Relaxed structures: Cs2LiIrBr6

In Cs2LiIrBr6, one Br atom in 18 was replaced by Cl, Se or Te. All runs used one cell of 30 atoms, in which the atoms and the lattice relaxed.

Cs2LiIrBr6 (P-3m1), relaxed in HSE06:
{"group": "P-3m1", "cell": {"a": 7.666, "c": 6.53}, "sites": [["Br", "6i", 0.1526, 0.3052, 0.2752], ["Cs", "2d", "1/3", "2/3", 0.7239], ["Ir", "1b", 0, 0, 0.5], ["Li", "1a", 0, 0, 0]]}

Cs2LiIrBr6 (P-3m1), relaxed in PBEsol:
{"group": "P-3m1", "cell": {"a": 7.445, "c": 6.386}, "sites": [["Br", "6i", 0.1572, 0.3145, 0.7266], ["Cs", "2d", "1/3", "2/3", 0.2701], ["Ir", "1b", 0, 0, 0.5], ["Li", "1a", 0, 0, 0]]}

Cs2LiIrBr6 (P-3m1), relaxed in r2SCAN+D3(BJ)-ATM:
{"group": "P-3m1", "cell": {"a": 7.498, "c": 6.349}, "sites": [["Br", "6i", 0.1581, 0.3161, 0.7283], ["Cs", "2d", "1/3", "2/3", 0.2541], ["Ir", "1b", 0, 0, 0.5], ["Li", "1a", 0, 0, 0]]}

Cl substituting for Br in Cs2LiIrBr6 (P-3m1), 1 in 18, relaxed in HSE06:
30
Lattice="7.7142 0.0436 6.5776 -3.7627 6.6523 6.5116 -3.7777 -6.591 6.4408" pbc="T T T"
Ir 0.023 0.012 3.266
Br 0.02 -2.02 4.722
Br -1.737 1.029 4.722
Cl 1.664 0.959 4.69
Li 0.13 0.07 6.454
Li -3.75 6.65 6.518
Br -3.738 -4.545 8.249
Cs 0.056 -4.37 8.345
Br -1.654 -0.958 8.286
Br 1.855 -0.954 8.282
Br 0.104 2.081 8.279
Cs -3.728 2.251 8.269
Cs 3.932 2.275 8.348
Br -1.971 5.66 8.322
Br 5.996 -0.95 8.367
Ir 0.098 0.057 9.75
Br 2.15 -5.551 11.244
Cs -3.727 -2.189 11.185
Br 0.094 -1.967 11.225
Br -5.813 1.055 11.163
Br -1.658 1.068 11.216
Br 1.847 1.075 11.221
Cs 3.914 -2.148 11.256
Cs 0.062 4.489 11.268
Br 3.924 4.653 11.307
Li 0.113 0.085 13.018
Br -1.618 -0.924 14.819
Br 1.893 -0.922 14.811
Br 0.135 2.115 14.813
Ir 0.14 0.089 16.281

Cl substituting for Br in Cs2LiIrBr6 (P-3m1), 1 in 18, relaxed in PBEsol:
30
Lattice="7.4901 0.0412 6.4315 -3.6572 6.4572 6.3703 -3.6746 -6.4047 6.3067" pbc="T T T"
Ir 0.022 0.011 3.193
Br 0.02 -2.021 4.631
Br -1.737 1.028 4.632
Cl 1.667 0.96 4.593
Li 0.119 0.064 6.318
Li -3.645 6.455 6.376
Br -3.64 -4.361 8.059
Cs 0.051 -4.249 8.129
Br -1.663 -0.964 8.094
Br 1.846 -0.961 8.093
Br 0.094 2.076 8.092
Cs -3.628 2.182 8.055
Cs 3.813 2.205 8.127
Br -1.869 5.46 8.125
Br 5.766 -0.956 8.173
Ir 0.088 0.051 9.541
Br -5.597 1.047 10.937
Br 2.034 -5.364 11.015
Cs -3.623 -2.134 10.982
Br 0.086 -1.972 10.998
Br -1.669 1.062 10.987
Br 1.838 1.072 10.992
Cs 3.796 -2.09 11.05
Cs 0.057 4.361 11.059
Br 3.809 4.456 11.069
Li 0.101 0.076 12.739
Br -1.632 -0.934 14.488
Br 1.882 -0.932 14.48
Br 0.123 2.107 14.484
Ir 0.129 0.079 15.93

Cl substituting for Br in Cs2LiIrBr6 (P-3m1), 1 in 18, relaxed in r2SCAN:
30
Lattice="7.6121 0.036 6.4678 -3.7295 6.5682 6.4152 -3.743 -6.5195 6.3583" pbc="T T T"
Ir 0.018 0.01 3.218
Cl 1.679 0.968 4.634
Br 0.016 -2.043 4.667
Br -1.759 1.038 4.666
Li 0.115 0.062 6.363
Li -3.717 6.566 6.422
Br -3.709 -4.455 8.125
Cs 0.042 -4.329 8.132
Br -1.692 -0.979 8.149
Br 1.856 -0.975 8.147
Br 0.085 2.092 8.145
Cs -3.705 2.216 8.061
Cs 3.864 2.235 8.12
Br 5.868 -0.972 8.22
Br -1.925 5.561 8.185
Ir 0.079 0.046 9.607
Br -5.718 1.055 11.025
Br 2.07 -5.471 11.091
Cs -3.693 -2.175 11.115
Br 0.077 -2.001 11.073
Br -1.696 1.068 11.065
Br 1.848 1.077 11.069
Br 3.861 4.542 11.141
Cs 3.854 -2.131 11.178
Cs 0.049 4.434 11.184
Li 0.09 0.07 12.825
Br -1.665 -0.952 14.585
Br 1.884 -0.951 14.579
Br 0.108 2.12 14.582
Ir 0.112 0.072 16.04

Cl substituting for Br in Cs2LiIrBr6 (P-3m1), 1 in 18, relaxed in r2SCAN+D3(BJ)-ATM:
30
Lattice="7.5226 0.0273 6.3739 -3.7026 6.4976 6.3335 -3.7116 -6.4587 6.2894" pbc="T T T"
Ir 0.015 0.007 3.178
Br 0.013 -2.049 4.618
Br -1.766 1.037 4.615
Cl 1.679 0.968 4.587
Li 0.103 0.056 6.285
Li -3.69 6.495 6.34
Cs -3.684 2.186 7.919
Br -3.683 -4.395 8.025
Cs 0.032 -4.294 7.979
Br -1.712 -0.989 8.036
Br 1.842 -0.986 8.036
Br 0.068 2.087 8.035
Cs 3.805 2.199 7.957
Br 5.772 -0.987 8.097
Br -1.899 5.485 8.072
Ir 0.061 0.036 9.486
Br 0.059 -2.016 10.941
Br -5.652 1.05 10.906
Br -1.717 1.06 10.934
Br 1.833 1.069 10.939
Br 2.012 -5.414 10.958
Cs -3.668 -2.161 11.028
Br 3.803 4.462 10.995
Cs 3.8 -2.12 11.079
Cs 0.034 4.383 11.082
Li 0.069 0.057 12.662
Br -1.693 -0.969 14.389
Br 1.861 -0.968 14.386
Br 0.083 2.109 14.388
Ir 0.086 0.056 15.837

Se substituting for Br in Cs2LiIrBr6 (P-3m1), 1 in 18, spin-polarized, relaxed in HSE06:
30
Lattice="7.649 -0.0304 6.5268 -3.8563 6.6572 6.5331 -3.8179 -6.6515 6.55" pbc="T T T"
Ir 0.04 0.022 3.29
Br 0.011 -2.023 4.739
Br -1.749 1.02 4.736
Se 1.707 0.988 4.678
Li 7.606 -0.052 6.544
Li 0.051 0.031 6.545
Br -3.81 -4.619 8.343
Cs 0.002 -4.441 8.34
Br 5.87 -1.064 8.283
Br -1.767 -1.004 8.332
Cs -3.852 2.235 8.349
Cs 3.817 2.171 8.329
Br -2.087 5.647 8.331
Br 1.741 -1.03 8.358
Br -0.003 2.026 8.363
Ir -0.018 -0.012 9.816
Cs 3.834 -2.24 11.238
Br 2.066 -5.678 11.272
Cs -3.869 -2.147 11.253
Br -0.037 -2.046 11.273
Br -5.933 1.026 11.287
Br -1.773 1.008 11.281
Br 1.742 0.982 11.295
Cs 0.028 4.365 11.296
Br 3.804 4.594 11.257
Li -0.027 -0.032 13.079
Br -1.776 -1.05 14.873
Br 1.731 -1.035 14.873
Br -0.034 1.997 14.875
Ir -0.028 -0.029 16.341

Se substituting for Br in Cs2LiIrBr6 (P-3m1), 1 in 18, spin-polarized, relaxed in PBEsol:
30
Lattice="7.4163 -0.0199 6.3757 -3.7388 6.4445 6.3915 -3.7159 -6.4447 6.4052" pbc="T T T"
Ir 0.052 0.032 3.224
Br 0.004 -2.018 4.649
Br -1.752 1.019 4.641
Se 1.739 1.01 4.585
Li 0.074 0.058 6.391
Br -3.714 -4.417 8.13
Cs -0.009 -4.302 8.11
Br -1.768 -1.005 8.127
Br 5.641 -1.049 8.094
Cs -3.744 2.149 8.125
Cs 3.677 2.112 8.08
Br -1.975 5.433 8.128
Br 1.739 -1.024 8.165
Br -0.019 2.032 8.176
Ir -0.027 -0.012 9.6
Br 1.936 -5.456 11.028
Cs 3.706 -2.164 11.038
Cs -3.743 -2.137 11.044
Br -0.039 -2.05 11.032
Br -1.788 1 11.044
Br 3.68 4.385 11.016
Br -5.705 1.007 11.055
Br 1.728 0.992 11.059
Cs -0.016 4.273 11.09
Li -0.04 -0.025 12.788
Li 3.645 6.398 12.769
Br -1.793 -1.042 14.53
Br 1.715 -1.038 14.532
Br -0.039 2.002 14.536
Ir -0.042 -0.027 15.98

Se substituting for Br in Cs2LiIrBr6 (P-3m1), 1 in 18, spin-polarized, relaxed in r2SCAN:
30
Lattice="7.5605 -0.0157 6.4314 -3.8007 6.5653 6.4394 -3.7816 -6.5636 6.4488" pbc="T T T"
Ir 0.053 0.032 3.251
Se 1.739 1.008 4.616
Br 0.007 -2.042 4.683
Br -1.769 1.029 4.679
Li 0.063 0.045 6.449
Li 7.517 -0.042 6.439
Cs 0.002 -4.375 8.112
Cs -3.805 2.195 8.131
Cs 3.767 2.158 8.11
Br -3.777 -4.511 8.193
Br 5.761 -1.058 8.153
Br -1.782 -1.015 8.194
Br 1.765 -1.032 8.223
Br -0.009 2.056 8.229
Br -2.017 5.545 8.19
Ir -0.017 -0.007 9.671
Br 1.996 -5.56 11.114
Br -0.029 -2.064 11.12
Br -5.817 1.025 11.133
Br -1.794 1.018 11.129
Br 1.76 1.006 11.141
Br 3.765 4.491 11.108
Cs -3.81 -2.156 11.184
Cs 3.783 -2.2 11.172
Cs 0.009 4.342 11.228
Li -0.024 -0.021 12.886
Br -1.795 -1.048 14.64
Br 1.753 -1.042 14.641
Br -0.024 2.028 14.643
Ir -0.025 -0.02 16.1

Se substituting for Br in Cs2LiIrBr6 (P-3m1), 1 in 18, spin-polarized, relaxed in r2SCAN+D3(BJ)-ATM:
30
Lattice="7.483 -0.013 6.3505 -3.7562 6.4955 6.3546 -3.7392 -6.492 6.361" pbc="T T T"
Ir 0.057 0.034 3.21
Br 0.011 -2.043 4.632
Br -1.767 1.033 4.63
Se 1.751 1.013 4.563
Li 0.066 0.045 6.364
Li 7.441 -0.038 6.357
Cs 0.005 -4.326 7.956
Br 5.685 -1.054 8.045
Cs 3.731 2.139 7.958
Cs -3.76 2.171 7.976
Br -3.733 -4.435 8.073
Br -1.78 -1.016 8.076
Br 1.773 -1.032 8.106
Br -0.006 2.061 8.111
Br -1.969 5.474 8.071
Ir -0.012 -0.005 9.544
Br 1.955 -5.484 10.978
Br -0.023 -2.066 10.983
Br -5.73 1.027 10.994
Br -1.793 1.021 10.991
Br 1.767 1.011 11.003
Br 3.728 4.419 10.975
Cs 3.747 -2.172 11.077
Cs -3.764 -2.137 11.086
Cs 0.004 4.298 11.123
Li -0.018 -0.018 12.717
Br -1.791 -1.046 14.439
Br 1.762 -1.041 14.441
Br -0.016 2.035 14.443
Ir -0.018 -0.017 15.89

Te substituting for Br in Cs2LiIrBr6 (P-3m1), 1 in 18, spin-polarized, relaxed in HSE06:
30
Lattice="7.5988 -0.0749 6.462 -3.9813 6.6802 6.5992 -3.8965 -6.6809 6.6516" pbc="T T T"
Ir -0.012 0.012 3.285
Te 1.829 1.064 4.722
Br -0.017 -2.014 4.765
Br -1.774 1.02 4.758
Li 7.519 -0.101 6.494
Li -0.129 0.007 6.64
Br 5.743 -1.127 8.215
Cs -0.054 -4.475 8.258
Br -3.95 -4.66 8.437
Br 1.588 -1.061 8.429
Br -1.918 -1.025 8.396
Br -0.155 2.001 8.444
Cs 3.694 2.126 8.376
Br -2.271 5.65 8.388
Cs -4.017 2.251 8.469
Ir -0.166 -0.043 9.889
Cs 3.737 -2.294 11.225
Br 3.681 4.585 11.243
Br 1.993 -5.743 11.272
Br -0.186 -2.084 11.331
Cs -0.053 4.309 11.32
Cs -4.047 -2.11 11.366
Br 1.602 0.933 11.369
Br -6.088 1.036 11.433
Br -1.918 0.981 11.358
Li -0.191 -0.094 13.152
Br -1.97 -1.102 14.948
Br -0.229 1.947 14.946
Br 1.535 -1.085 14.951
Ir -0.225 -0.074 16.419

Te substituting for Br in Cs2LiIrBr6 (P-3m1), 1 in 18, spin-polarized, relaxed in PBEsol:
30
Lattice="7.3792 -0.0401 6.2729 -3.9248 6.4934 6.5089 -3.8214 -6.3916 6.4682" pbc="T T T"
Ir -0.008 0.061 3.236
Br -1.807 1.061 4.65
Br -0.066 -1.986 4.671
Te 1.827 1.099 4.692
Li 7.338 -0.059 6.289
Li -0.227 0.097 6.486
Cs -0.092 -4.281 8.008
Br 5.534 -1.044 7.978
Cs 3.536 2.131 8.122
Br -3.884 -4.344 8.191
Br -1.984 -0.965 8.176
Br 1.531 -0.979 8.172
Br -0.222 2.072 8.254
Cs -3.969 2.241 8.266
Br -2.206 5.508 8.283
Ir -0.22 0.006 9.641
Br 1.878 -5.438 10.935
Cs 3.599 -2.151 10.954
Br -0.23 -2.054 11.041
Br 3.536 4.414 11.027
Br -1.964 1.017 11.106
Br 1.556 0.977 11.098
Cs -0.137 4.274 11.131
Cs -3.984 -2.021 11.176
Br -5.927 1.107 11.219
Li -0.241 -0.007 12.841
Br -2.029 -0.988 14.577
Br 1.481 -0.986 14.583
Br -0.281 2.055 14.569
Ir -0.281 0.037 16.028

Te substituting for Br in Cs2LiIrBr6 (P-3m1), 1 in 18, spin-polarized, relaxed in r2SCAN:
30
Lattice="7.5392 -0.0367 6.3921 -3.9093 6.6031 6.5184 -3.8483 -6.5682 6.5208" pbc="T T T"
Ir 0.011 0.033 3.248
Br -0.018 -2.026 4.707
Br -1.786 1.04 4.705
Te 1.867 1.096 4.66
Li 7.462 -0.065 6.414
Li -0.115 0.044 6.545
Cs -0.027 -4.378 8.017
Br 5.671 -1.086 8.107
Cs 3.688 2.154 8.203
Br -3.895 -4.517 8.257
Br -1.903 -1.01 8.267
Br 1.642 -1.026 8.287
Br -0.133 2.062 8.315
Cs -3.941 2.235 8.25
Br -2.173 5.576 8.264
Ir -0.133 -0.008 9.746
Br 1.957 -5.587 11.104
Br 3.675 4.514 11.137
Cs 3.716 -2.217 11.161
Br -0.14 -2.071 11.181
Br -1.905 1.019 11.212
Br 1.655 0.986 11.217
Cs -3.976 -2.083 11.297
Br -5.957 1.067 11.263
Cs -0.05 4.306 11.267
Li -0.146 -0.043 12.968
Br -1.94 -1.049 14.722
Br 1.608 -1.043 14.728
Br -0.17 2.027 14.716
Ir -0.173 -0.013 16.184

Te substituting for Br in Cs2LiIrBr6 (P-3m1), 1 in 18, spin-polarized, relaxed in r2SCAN+D3(BJ)-ATM:
30
Lattice="7.4791 -0.0327 6.3402 -3.8254 6.5245 6.407 -3.7839 -6.5158 6.4244" pbc="T T T"
Ir 0.025 0.028 3.203
Te 1.89 1.099 4.593
Br 0.002 -2.035 4.651
Br -1.77 1.035 4.657
Li 7.401 -0.06 6.36
Li -0.062 0.016 6.45
Cs 0.003 -4.335 7.864
Br 5.621 -1.091 8.027
Br -3.819 -4.464 8.126
Br -1.854 -1.027 8.147
Cs 3.695 2.129 8.07
Cs -3.845 2.191 8.063
Br -2.075 5.491 8.111
Br 1.697 -1.043 8.172
Br -0.082 2.052 8.186
Ir -0.082 -0.017 9.614
Br 1.938 -5.526 10.994
Br -0.089 -2.077 11.048
Br 3.677 4.437 11.006
Cs 3.711 -2.199 11.093
Br -5.827 1.046 11.088
Br -1.861 1.012 11.066
Br 1.706 0.984 11.075
Cs -3.886 -2.084 11.179
Cs -0.016 4.25 11.167
Li -0.092 -0.051 12.797
Br -1.88 -1.067 14.518
Br 1.678 -1.06 14.522
Br -0.104 2.015 14.514
Ir -0.108 -0.031 15.969
